Relaxed structures: F-43m ZnS(110) on Pnma GeSe(001)

2 cells of ZnS(110) on 1 of GeSe(001), with [1-10] along [010]; the film is strained by +1.5% and −0.3% in the plane and −0.5% along its normal. The learned potential PET-MAD placed the film on the substrate, for up to three pairs of terminations. DFT then relaxed up to 6 Å on each side of the interface, with the rest of the substrate held and the rest of the film rigid, and the same atoms of each slab alone.

The strained slab of F-43m ZnS(110) alone (20 S and 20 Zn atoms), relaxed in r2SCAN+rVV10:
40
Lattice="3.7854 0 0 0 10.9043 0 0 0 30.24" pbc="T T F"
S 0.949 3.345 6.513
S 0.949 8.798 6.512
Zn 2.84 2.283 7.078
Zn 2.841 7.737 7.075
Zn 0.952 4.624 8.432
Zn 0.951 10.077 8.432
S 2.844 0.535 8.531
S 2.845 5.987 8.53
Zn 2.844 1.911 10.426
S 0.951 3.279 10.382
Zn 2.844 7.363 10.426
S 0.951 8.731 10.382
S 2.843 0.533 12.287
Zn 0.95 4.623 12.287
S 2.843 5.986 12.287
Zn 0.95 10.075 12.287
Zn 2.843 1.897 14.176
S 0.95 3.26 14.176
Zn 2.843 7.349 14.176
S 0.95 8.712 14.176
S 2.843 0.533 16.064
Zn 0.95 4.623 16.064
S 2.843 5.986 16.064
Zn 0.95 10.075 16.064
Zn 2.843 1.897 17.953
S 0.95 3.26 17.953
Zn 2.843 7.349 17.953
S 0.95 8.712 17.953
Zn 0.951 4.632 19.814
Zn 0.951 10.084 19.814
S 2.843 0.549 19.86
S 2.843 6.001 19.86
S 0.949 3.258 21.712
S 0.949 8.71 21.712
Zn 2.843 1.895 21.807
Zn 2.843 7.348 21.807
Zn 0.945 5.003 23.165
Zn 0.945 10.456 23.165
S 2.839 0.619 23.728
S 2.839 6.071 23.728
